Relaxed structures from a DFT study of an O vacancy near the interface of amorphous Al2O3 on amorphous InGa3Zn2O8

They can include metastable forms and reference structures, such as a clean host or a free molecule. Learned potentials proposed many of the starting structures, and made any amorphous part.

A periodic cell (Al52Ga30In10O157Zn20, charge +2), relaxed in r2SCAN:
269
Lattice="11 0 0 0 11 0 0 0 25.3497" pbc="T T T"
Ga 8.254 4.475 0.166
Al 7.187 7.476 0.28
O 7.857 9.13 0.278
O 0.29 9.914 0.304
In 2.489 3.79 0.436
Zn 7.052 10.982 0.394
O 5.498 7.096 0.539
Zn 3.622 0.652 0.63
Ga 3.552 7.343 0.929
Ga 5.44 5.132 0.955
O 8.156 6.156 1.011
Ga 9.619 9.086 0.988
O 3.595 5.425 1.114
O 1.649 7.87 1.238
O 5.584 3.045 1.335
In 0.339 6.263 1.477
O 9.09 3.649 1.561
O 3.38 10.038 1.626
O 2.917 2.188 1.685
Zn 10.828 2.886 1.722
O 0.218 1.017 1.762
Zn 1.509 9.801 1.925
O 6.157 0.166 2.125
O 9.01 10.424 2.212
O 0.861 4.396 2.372
O 9.963 7.71 2.367
Ga 5.987 1.897 2.64
O 4 7.784 2.747
O 5.918 5.423 2.784
Zn 8.398 6.487 2.934
O 7.175 7.993 2.887
Ga 10.273 0.31 3.221
Zn 8.421 3.779 3.313
Ga 5.638 7.181 3.371
Ga 3.94 9.783 3.366
In 7.301 9.973 3.449
Ga 2.825 1.937 3.474
O 0.439 9.814 3.613
O 7.385 2.255 3.771
O 1.002 6.657 3.763
O 4.657 2.401 3.925
Zn 4.772 4.429 3.903
O 2.87 0.227 4.018
Ga 10.815 8.067 4.002
Ga 1.339 4.723 4.122
O 10.051 1.804 4.313
Zn 2.85 7.079 4.266
O 8.636 5.294 4.391
O 5.45 9.739 4.417
O 1.816 2.882 4.64
O 3.151 5.176 4.696
O 8.677 10.629 4.934
O 2.992 8.832 5.009
Ga 8.335 1.483 5.197
O 5.237 7.181 5.178
Zn 1.692 10.292 5.153
Ga 5.423 2.362 5.649
O 5.924 4.147 5.607
O 10.103 7.962 5.648
O 0.539 4.67 5.828
Zn 10.697 2.879 5.876
Ga 4.639 8.816 5.968
O 6.667 1.105 6.091
In 7.782 4.957 6.32
Zn 4.798 5.782 6.361
O 8.744 2.847 6.474
In 2.423 3.813 6.612
Zn 10.773 6.287 6.65
In 9.149 9.536 6.696
O 0.641 10.261 6.706
O 4.003 2.365 6.806
O 4.54 10.418 6.993
O 7.117 9.13 7.218
Ga 6.323 10.77 7.374
O 0.931 2.436 7.468
O 9.221 5.707 7.529
O 1.383 7.009 7.484
O 6.305 5.98 7.611
O 3.676 5.041 7.746
Zn 1.523 0.586 7.771
O 4.247 8.02 7.767
Ga 0.905 8.708 7.784
O 8.89 0.234 8.063
O 10.15 8.806 8.443
Ga 4.452 1.863 8.513
In 8.046 2.181 8.456
O 6.141 1.119 8.692
Zn 2.956 6.693 8.678
Ga 3.876 9.745 8.681
In 6.206 7.781 8.767
O 3.143 0.684 8.922
Ga 5.454 4.79 8.919
O 7.141 3.973 9.008
O 2.059 9.442 8.97
Ga 0.371 2.723 9.251
Zn 8.81 5.112 9.303
O 9.639 3.193 9.523
O 5.503 9.656 9.637
O 0.26 0.856 9.732
O 4.536 3.258 9.694
O 1.659 3.936 9.783
Ga 9.596 10.922 9.777
O 4.894 6.267 9.921
O 7.831 7.211 9.936
Ga 9.54 7.86 9.884
O 10.191 6.226 10.328
Zn 1.904 0.012 10.38
Zn 6.301 0.197 10.576
O 8.205 0.974 10.557
O 2.312 6.915 10.681
Ga 3.103 3.323 10.828
O 9.794 9.445 10.942
In 0.864 5.412 11.148
O 3.023 9.836 11.363
O 2.447 1.756 11.543
In 9.119 2.591 11.632
Zn 7.743 6.312 11.729
Ga 4.31 6.415 11.683
O -0.001 3.531 11.936
Ga 2.208 8.341 11.924
O 5.303 1.056 12.021
O 3.478 4.687 12.028
O 8.211 4.479 12.117
O 5.985 6.954 12.345
Zn 3.662 0.216 12.549
O 10.275 1.134 12.819
Ga 1.062 1.579 12.802
Ga 9.82 9.076 12.776
O 8.441 7.849 12.927
O 3.455 7.486 13.021
O 0.616 8.322 12.962
O 0.678 5.627 13.264
Ga 6.163 1.907 13.361
O 1.93 0.085 13.517
Ga 6.671 8.275 13.469
O 8.008 2.145 13.602
O 5.974 3.717 13.649
Al 0.049 4.055 13.645
Zn 4.103 4.205 13.749
O 6.541 10.07 13.735
Al 7.817 4.113 13.805
O 1.265 2.862 14.081
Al 0.733 7.045 14.238
O 9.71 10.055 14.33
Ga 9.432 0.983 14.555
O 9.55 4.039 14.573
O 7.501 5.638 14.756
Al 3.729 7.521 14.826
O 4.21 5.738 15.041
O 5.521 1.401 15.078
O 5.773 7.657 15.067
O 3.318 9.317 15.108
O 10.325 7.301 15.229
Al 1.963 10.497 15.15
O 2.081 6.808 15.302
Al 6.475 10.883 15.268
O 3.303 3.455 15.489
Al 5.895 5.837 15.607
Al 8.776 6.526 15.696
Al 1.474 2.531 15.844
Al 9.956 9.015 15.765
O 8.081 0.379 15.888
O 10.544 1.911 15.917
Al 2.572 5.144 15.895
O 2.303 0.967 16.055
Al 4.832 2.746 16.122
O 0.871 4.296 16.146
O 8.316 8.269 16.086
O 0.626 9.698 16.087
Al 9.876 3.603 16.376
O 5.868 4.173 16.462
O 5.743 9.861 16.483
Al 6.612 8.275 16.694
Al 4.075 9.409 16.711
O 9.042 5.219 16.893
O 8.156 2.88 16.958
O 4.135 7.701 17.037
O 6.762 6.446 17.145
Al 7.399 4.446 17.323
Al 8.072 1.209 17.461
O 4.424 1.978 17.616
O 2.707 5.318 17.65
O 2.964 10.227 17.703
O 1.633 2.566 17.822
Al 1.162 9.651 17.829
Al 2.778 1.067 17.907
Al 2.971 6.997 18.148
O 10.368 3.492 18.212
Al 1.191 4.376 18.176
O 1.537 7.992 18.271
O 10.356 9.119 18.349
O 6.641 0.608 18.351
O 6.93 8.616 18.427
Al 10.985 1.829 18.54
O 0.168 5.79 18.508
O 0.98 0.263 18.619
O 9.405 0.788 18.559
Al 7.37 6.913 18.892
O 7.619 4.882 19.032
Al 9.558 5.11 18.984
Al 10.9 7.455 19.02
Al 5.275 1.61 19.153
O 9.104 6.929 19.203
Al 6.507 10.102 19.382
Al 9.487 10.212 19.451
O 3.593 1.008 19.639
O 3.565 6.778 19.79
O 6.222 2.971 19.942
O 4.934 9.392 19.923
O 1.759 4.353 20.101
O 6.049 6.521 20.054
O 0.483 1.945 20.273
Al 6.28 4.752 20.386
O 7.987 9.925 20.363
Al 0.98 0.233 20.497
O 2.187 9.893 20.558
O 5.919 0.578 20.708
O 9.915 4.712 20.69
Al 3.078 5.366 20.693
O 0.597 7.325 20.73
Al 4.9 7.789 20.708
Al 3.848 10.586 20.665
O 10.499 10.319 20.859
O 4.512 4.431 21.145
Al 6.82 2.018 21.304
Al 1.32 3.059 21.278
Al 1.786 8.44 21.5
Al 0.308 5.686 21.567
O 7.287 5.052 21.896
O 3.537 8.149 21.906
O 6.415 8.174 21.958
O 8.364 2.399 22.076
Al 7.667 9.442 22.054
O 2.757 2.518 22.23
Al 8.97 4.431 22.199
O 2.234 5.897 22.203
O 1.051 0.475 22.29
O 3.934 0.013 22.436
O 0.447 3.968 22.483
Al 4.249 3.449 22.634
O 5.684 2.315 22.699
O 10.001 6.102 22.712
Al 6.571 6.508 22.747
Al 10.677 10.242 22.672
O 9.22 9.037 22.797
O 7.202 10.964 22.952
Al 5.481 0.53 23.091
Al 2.51 0.913 23.062
O 4.946 6.102 23.128
Al 3.434 6.885 23.141
O 0.912 8.905 23.053
Al 8.483 1.332 23.538
Al 9.428 7.459 23.595
O 10.01 0.488 23.919
O 9.251 4.024 24.008
O 7.735 7.001 23.967
Al 0.021 4.024 24.166
O 4.104 3.373 24.399
O 2.835 7.718 24.537
O 2.119 0.599 24.711
O 5.203 0.811 24.82
Al 1.131 8.411 24.819
O 7.533 1.783 24.933
Al 5.832 2.651 24.938
O 6.521 4.406 24.906
O 0.509 2.619 25.106
O 0.942 5.187 25.103
O 10.418 7.662 25.054
Al 0.402 0.778 25.271

A periodic cell (Al52Ga30In10O157Zn20, charge +2), relaxed in r2SCAN:
269
Lattice="11 0 0 0 11 0 0 0 25.3497" pbc="T T T"
Ga 8.226 3.855 0.048
Al 6.976 7.573 0.119
O 7.874 9.063 0.283
O 0.222 9.905 0.313
O 5.379 8.229 0.441
Zn 6.14 10.115 0.446
Zn 3.577 0.738 0.456
In 2.71 4 0.482
O 3.976 5.665 0.877
Ga 3.61 7.637 0.866
Ga 9.565 9.078 1.018
O 7.301 6.12 1.087
O 5.844 3.081 1.222
Ga 5.719 5.054 1.183
O 1.641 7.889 1.212
In 0.36 6.255 1.448
O 3.359 10.042 1.37
O 9.267 3.998 1.542
O 3.078 2.264 1.629
Zn 10.957 2.951 1.659
O 0.179 1.046 1.766
Zn 1.515 9.799 1.907
O 5.835 0.029 2.269
O 1.085 4.404 2.297
O 9.839 7.569 2.316
O 8.932 10.358 2.3
Ga 5.952 1.873 2.58
O 3.914 7.949 2.823
Zn 8.189 6.373 2.863
O 5.715 5.496 3.026
Ga 4.197 9.995 3.033
Ga 10.21 0.314 3.205
Zn 8.689 3.556 3.337
O 7.155 7.958 3.293
Ga 2.819 1.907 3.407
O 0.37 9.768 3.534
O 7.442 2.106 3.598
Ga 5.506 7.285 3.559
In 7.27 9.965 3.62
O 0.971 6.639 3.714
O 2.861 0.122 3.799
O 4.658 2.377 3.894
Ga 10.717 8.006 3.944
Zn 4.666 4.415 4.101
Ga 1.334 4.702 4.116
O 9.984 1.904 4.231
O 8.588 5.17 4.311
Zn 2.757 7.175 4.401
O 5.301 9.673 4.485
O 1.809 2.824 4.579
O 3.049 5.178 4.81
Zn 1.651 10.288 5.017
O 8.735 10.667 4.97
Ga 8.275 1.479 5.189
O 4.891 7.205 5.287
O 10.129 7.945 5.638
O 2.575 8.693 5.599
Ga 5.347 2.291 5.67
O 5.887 4.065 5.693
O 0.485 4.61 5.792
Zn 10.672 2.82 5.907
O 6.594 1.005 5.969
Ga 4.381 8.862 6.067
In 7.771 4.923 6.266
O 8.696 2.798 6.471
Zn 4.769 5.785 6.483
In 2.38 3.837 6.647
O 0.542 10.342 6.577
Zn 10.759 6.257 6.657
In 9.241 9.574 6.734
O 3.923 2.327 6.805
O 4.518 10.438 7.071
O 7.187 9.146 7.232
Ga 6.322 10.741 7.374
O 0.93 2.39 7.466
O 9.21 5.626 7.493
O 1.355 6.901 7.542
Ga 1.038 8.679 7.484
O 6.328 5.967 7.622
Zn 1.563 0.501 7.756
O 3.661 5.005 7.828
O 4.241 8.036 7.923
O 8.926 0.249 8.115
O 10.284 8.752 8.369
Ga 4.459 1.879 8.518
In 8.071 2.192 8.502
O 6.168 1.158 8.624
Zn 2.93 6.675 8.734
O 2.018 9.585 8.743
In 6.243 7.804 8.767
Ga 3.878 9.773 8.799
O 3.166 0.732 9.005
Ga 5.497 4.789 8.981
O 7.173 3.979 9.09
Ga 0.391 2.701 9.25
Zn 8.818 5.12 9.297
O 9.671 3.204 9.536
O 5.565 9.704 9.65
O 4.577 3.253 9.721
O 0.246 0.884 9.814
O 1.667 3.919 9.796
Ga 9.627 7.868 9.809
Ga 9.605 10.938 9.827
O 7.885 7.274 9.915
O 4.95 6.268 9.97
Zn 1.86 0.011 10.367
O 10.158 6.213 10.364
Zn 6.342 0.224 10.576
O 8.209 0.998 10.586
O 2.232 6.91 10.652
Ga 3.122 3.324 10.83
O 9.847 9.438 10.93
In 0.841 5.389 11.16
O 3.021 9.791 11.234
O 2.475 1.76 11.562
In 9.143 2.604 11.655
Zn 7.867 6.341 11.706
Ga 4.434 6.383 11.738
Ga 2.226 8.305 11.897
O 5.324 1.04 12.025
O 0.019 3.519 11.982
O 3.517 4.691 12.029
O 8.249 4.488 12.142
O 6.091 6.918 12.385
Zn 3.664 0.195 12.46
O 10.282 1.098 12.825
Ga 1.067 1.558 12.787
Ga 9.868 9.089 12.781
O 3.523 7.501 12.979
O 8.512 7.844 12.952
O 0.656 8.32 12.975
O 0.688 5.618 13.287
Ga 6.189 1.883 13.369
O 1.953 0.035 13.457
Ga 6.745 8.259 13.5
O 8.031 2.132 13.619
O 6.003 3.697 13.647
Al 0.076 4.045 13.703
Zn 4.136 4.162 13.737
O 6.591 10.055 13.746
Al 7.827 4.116 13.817
O 1.269 2.81 14.088
Al 0.742 7.046 14.251
O 9.726 10.033 14.365
Ga 9.439 0.953 14.567
O 9.552 4.028 14.605
O 7.52 5.629 14.792
Al 3.768 7.517 14.798
O 4.235 5.727 15.002
O 5.542 1.386 15.085
O 5.797 7.649 15.077
O 3.361 9.309 15.085
Al 2.002 10.482 15.105
O 2.119 6.807 15.278
O 10.357 7.283 15.28
Al 6.494 10.867 15.276
O 3.331 3.431 15.46
Al 5.904 5.835 15.62
Al 8.8 6.512 15.721
Al 1.488 2.503 15.84
Al 2.589 5.118 15.831
Al 9.982 9.002 15.823
O 8.085 0.378 15.911
O 2.339 0.946 16.025
O 10.54 1.886 15.95
Al 4.853 2.732 16.126
O 0.886 4.281 16.085
O 8.327 8.245 16.103
O 0.679 9.681 16.054
Al 9.843 3.569 16.388
O 5.867 4.172 16.465
O 5.767 9.846 16.492
Al 6.63 8.26 16.718
Al 4.098 9.4 16.698
O 9.026 5.205 16.942
O 8.134 2.878 17.019
O 4.14 7.69 17.02
O 6.734 6.438 17.19
Al 7.366 4.455 17.371
Al 8.053 1.192 17.492
O 4.467 1.987 17.637
O 2.715 5.277 17.578
O 3.001 10.227 17.695
O 1.646 2.545 17.778
Al 1.204 9.658 17.788
Al 2.819 1.067 17.895
Al 1.204 4.356 18.13
Al 2.938 6.952 18.057
O 10.393 3.488 18.186
O 1.556 8.001 18.249
O 10.348 9.112 18.262
O 6.645 0.583 18.403
O 0.206 5.802 18.44
Al 10.98 1.799 18.483
O 6.932 8.611 18.451
O 0.99 0.247 18.584
O 9.402 0.753 18.558
Al 9.59 5.138 18.919
Al 7.367 6.923 18.961
Al 10.919 7.459 18.973
O 7.557 4.926 19.083
Al 5.304 1.617 19.211
O 9.124 6.938 19.159
Al 6.489 10.077 19.438
Al 9.468 10.162 19.429
O 3.589 1.024 19.632
O 3.572 6.641 19.675
O 4.905 9.339 19.92
O 1.788 4.295 20.022
O 6.277 2.907 20.073
O 0.449 1.925 20.221
O 6.128 6.64 20.274
O 7.982 9.864 20.399
Al 0.973 0.219 20.452
Al 6.316 4.729 20.482
Al 4.717 7.709 20.545
O 2.21 9.905 20.546
O 9.977 4.776 20.615
O 5.852 0.507 20.735
Al 3.07 5.292 20.673
O 0.621 7.349 20.687
Al 3.883 10.616 20.673
O 10.508 10.263 20.822
Al 1.264 3.059 21.215
O 4.535 4.434 21.189
Al 6.915 1.896 21.456
Al 0.307 5.748 21.546
Al 1.764 8.48 21.492
O 3.501 8.046 21.83
O 8.538 2.572 22.004
O 7.332 4.897 21.962
Al 9.09 4.363 22.124
O 1.014 0.493 22.233
O 2.697 2.532 22.181
O 2.224 5.84 22.168
Al 7.718 9.743 22.175
O 3.875 0.053 22.43
O 0.397 3.975 22.43
Al 4.231 3.324 22.592
O 7.486 0.47 22.695
O 9.996 6.156 22.663
O 6.121 9.398 22.736
Al 10.674 10.265 22.658
O 5.709 2.307 22.768
O 9.2 9.099 22.866
Al 5.571 0.069 22.996
Al 2.466 0.929 23.011
O 0.885 8.93 23.032
Al 3.415 6.85 23.139
O 4.93 6.089 23.268
Al 6.57 5.656 23.353
Al 8.671 1.555 23.502
Al 9.339 7.457 23.575
O 10.066 0.543 23.91
O 7.635 6.955 23.916
O 9.364 4.084 23.98
Al 0.125 4.046 24.154
O 4.092 3.229 24.385
O 2.756 7.736 24.47
O 2.056 0.607 24.655
Al 5.857 2.549 24.712
O 6.55 4.412 24.665
O 5.363 0.639 24.769
Al 1.07 8.404 24.791
O 7.696 2.119 24.869
O 10.377 7.607 25.037
O 0.463 2.619 25.099
O 1.099 5.192 25.071
Al 0.362 0.785 25.26

A periodic cell (Al52Ga30In10O157Zn20), relaxed in r2SCAN:
269
Lattice="11 0 0 0 11 0 0 0 25.3497" pbc="T T T"
O 7.883 9.367 0.124
O 0.342 9.934 0.217
Ga 8.342 3.907 0.295
O 5.381 7.059 0.335
Al 6.918 7.892 0.323
Zn 7.287 0.25 0.426
In 2.454 3.745 0.508
Zn 3.739 0.608 0.623
Ga 3.442 7.238 0.908
Ga 9.65 9.152 0.899
Ga 5.427 5.052 0.983
O 8.993 5.525 1.045
O 5.745 3.086 1.196
O 3.604 5.353 1.159
O 1.557 7.792 1.184
In 0.07 6.185 1.316
O 3.398 9.976 1.579
O 3.071 2.139 1.681
O 8.973 2.88 1.682
O 0.414 0.934 1.817
Zn 10.877 2.79 1.837
Zn 1.514 9.769 1.888
O 6.257 0.289 2.093
O 9.079 10.54 2.075
O 7.095 7.947 2.24
O 0.875 4.365 2.269
O 9.845 7.812 2.322
Ga 6.069 2.019 2.62
O 6.014 5.487 2.721
Zn 8.339 6.359 2.698
O 3.971 7.696 2.685
Ga 10.326 0.292 3.249
Ga 5.67 7.282 3.305
Ga 3.959 9.71 3.317
In 7.407 9.948 3.251
Zn 8.688 3.641 3.392
Ga 2.908 1.902 3.466
O 0.489 9.775 3.605
O 0.956 6.632 3.689
O 7.311 2.363 3.925
O 4.7 2.484 3.865
Zn 4.854 4.529 3.931
Ga 10.769 8.033 3.933
O 3.028 0.193 4.042
Ga 1.343 4.713 4.03
O 5.605 9.413 4.139
Zn 2.785 7.07 4.215
O 10.031 1.852 4.277
O 8.661 5.3 4.271
O 1.832 2.87 4.549
O 3.152 5.192 4.638
O 8.754 10.599 4.795
O 3.155 8.781 4.964
O 5.462 7.083 5.137
Zn 1.808 10.209 5.13
Ga 8.328 1.434 5.209
Ga 5.515 2.356 5.58
O 5.929 4.172 5.613
O 10.089 7.918 5.6
O 0.54 4.665 5.739
Zn 10.669 2.906 5.887
Ga 4.854 8.733 5.925
O 6.675 1.011 6.058
In 7.804 5.006 6.208
Zn 4.828 5.793 6.394
O 8.726 2.837 6.475
In 2.456 3.824 6.515
Zn 10.789 6.265 6.596
In 9.093 9.461 6.62
O 4.031 2.357 6.7
O 0.701 10.229 6.653
O 4.627 10.368 6.872
O 7.041 9.028 7.069
O 0.942 2.474 7.418
O 9.226 5.691 7.485
O 1.363 6.999 7.479
Ga 6.398 10.74 7.451
Zn 1.517 0.629 7.649
O 6.346 5.911 7.647
O 3.666 5.037 7.726
O 4.294 7.96 7.691
Ga 0.901 8.709 7.773
O 8.681 0.151 8.02
Ga 4.412 1.873 8.424
O 10.137 8.857 8.433
In 8.013 2.228 8.46
Ga 3.893 9.724 8.527
O 6.108 1.174 8.669
Zn 2.946 6.683 8.651
O 3.133 0.638 8.809
In 6.215 7.746 8.752
Ga 5.474 4.767 8.965
O 2.124 9.329 8.964
Ga 0.372 2.707 9.205
O 7.149 3.977 9.241
Zn 8.803 5.125 9.267
O 9.652 3.197 9.509
O 5.546 9.705 9.493
O 0.234 0.812 9.623
O 4.492 3.235 9.655
Ga 9.549 10.892 9.704
O 1.632 3.929 9.796
O 4.88 6.27 9.919
O 7.834 7.231 9.948
Ga 9.551 7.867 9.871
O 10.194 6.228 10.307
Zn 1.889 10.947 10.27
Zn 6.266 0.254 10.537
O 8.193 0.985 10.528
O 2.328 6.901 10.726
Ga 3.084 3.312 10.812
O 9.784 9.447 10.94
In 0.846 5.399 11.151
O 2.986 9.851 11.378
O 2.405 1.739 11.51
In 9.078 2.617 11.601
Zn 7.709 6.316 11.721
Ga 4.257 6.432 11.672
Ga 2.186 8.353 11.94
O 5.284 1.062 12.038
O 10.966 3.528 11.967
O 3.478 4.671 12.025
O 8.216 4.509 12.183
O 5.947 6.972 12.351
Zn 3.6 0.262 12.522
O 10.225 1.145 12.822
Ga 1.01 1.595 12.768
Ga 9.788 9.084 12.762
O 8.416 7.848 12.96
O 0.59 8.329 12.988
O 3.425 7.498 13.056
O 0.667 5.616 13.289
Ga 6.147 1.903 13.382
O 1.874 0.11 13.525
Ga 6.645 8.283 13.481
O 7.988 2.157 13.65
O 5.967 3.715 13.698
Al 0.012 4.054 13.672
Zn 4.109 4.213 13.74
Al 7.797 4.121 13.85
O 6.541 10.078 13.782
O 1.218 2.844 14.096
Al 0.715 7.044 14.243
O 9.671 10.062 14.328
Ga 9.397 0.994 14.555
O 9.522 4.073 14.633
O 7.476 5.639 14.827
Al 3.705 7.534 14.853
O 4.191 5.744 15.048
O 5.509 1.412 15.114
O 5.768 7.669 15.098
O 3.279 9.34 15.115
Al 1.922 10.514 15.147
O 10.311 7.297 15.248
O 2.053 6.808 15.329
Al 6.466 10.9 15.306
O 3.289 3.446 15.477
Al 5.864 5.86 15.654
Al 8.77 6.523 15.728
Al 9.93 9.02 15.741
O 8.069 0.395 15.935
O 10.497 1.918 15.943
Al 1.421 2.512 15.853
Al 2.544 5.116 15.854
O 2.28 0.965 16.076
Al 4.814 2.76 16.146
O 0.837 4.291 16.144
O 8.314 8.265 16.133
O 0.581 9.721 16.113
Al 9.829 3.602 16.415
O 5.829 4.199 16.516
O 5.723 9.871 16.511
Al 6.61 8.297 16.731
Al 4.048 9.443 16.709
O 8.117 2.911 17.038
O 8.998 5.239 16.974
O 4.075 7.72 16.99
O 6.695 6.479 17.221
Al 7.339 4.478 17.41
Al 8.06 1.225 17.513
O 2.679 5.299 17.602
O 4.424 2.005 17.657
O 2.954 10.244 17.731
O 1.599 2.565 17.812
Al 2.773 1.089 17.936
Al 1.133 9.691 17.853
Al 2.871 6.991 18.024
O 10.357 3.519 18.24
Al 1.161 4.38 18.157
O 1.5 8.025 18.266
O 6.637 0.63 18.399
O 0.173 5.837 18.494
O 6.915 8.66 18.467
O 10.364 9.171 18.456
O 9.406 0.819 18.608
Al 10.981 1.849 18.589
O 0.988 0.283 18.666
Al 9.554 5.175 18.961
Al 7.344 6.97 18.979
O 7.535 4.966 19.12
Al 10.886 7.494 19.053
Al 5.282 1.675 19.227
O 9.094 6.975 19.192
Al 6.495 10.137 19.453
Al 9.501 10.269 19.541
O 3.509 6.745 19.645
O 3.543 1.071 19.671
O 4.912 9.387 19.948
O 1.761 4.303 20.001
O 6.244 2.959 20.091
O 0.492 1.964 20.305
O 6.109 6.696 20.287
O 7.987 9.944 20.431
Al 1.054 0.266 20.544
Al 6.282 4.784 20.533
Al 4.699 7.749 20.515
Al 3.028 5.342 20.583
O 2.267 9.909 20.618
O 5.813 0.561 20.708
O 9.905 4.849 20.673
Al 3.943 10.694 20.72
O 0.585 7.364 20.777
O 10.533 10.4 20.938
O 4.504 4.536 21.054
Al 1.35 3.097 21.27
Al 6.792 1.952 21.526
Al 1.813 8.472 21.538
Al 0.238 5.748 21.632
O 8.454 2.608 21.921
O 3.566 7.964 21.894
Al 8.991 4.375 22.15
O 7.273 5.031 22.079
O 2.192 5.811 22.131
Al 7.763 9.817 22.208
O 1.159 0.553 22.324
O 2.797 2.683 22.251
O 0.378 3.976 22.432
O 3.965 0.082 22.485
Al 4.276 3.703 22.721
Al 10.746 10.332 22.745
O 7.414 0.524 22.76
O 5.742 2.644 22.823
O 9.901 6.069 22.818
O 6.19 9.312 22.752
O 9.234 9.113 22.87
Al 2.62 1.068 23.091
Al 3.398 6.707 23.14
O 0.954 8.95 23.055
Al 5.586 10.896 23.191
O 4.775 5.633 23.29
Al 8.71 1.76 23.511
Al 6.532 5.737 23.554
Al 9.268 7.476 23.634
O 10.088 0.641 23.929
O 9.317 3.699 23.985
Al 0.078 3.987 24.148
O 7.595 7.045 24.172
O 4.051 3.282 24.481
O 2.79 7.61 24.482
O 2.221 0.666 24.724
Al 5.772 2.558 24.735
O 5.371 0.685 24.78
Al 1.114 8.371 24.791
O 7.598 2.03 24.897
O 6.661 4.558 24.892
O 0.994 5.197 24.996
O 10.36 7.723 25.005
O 0.574 2.634 25.166
Al 0.515 0.799 25.3
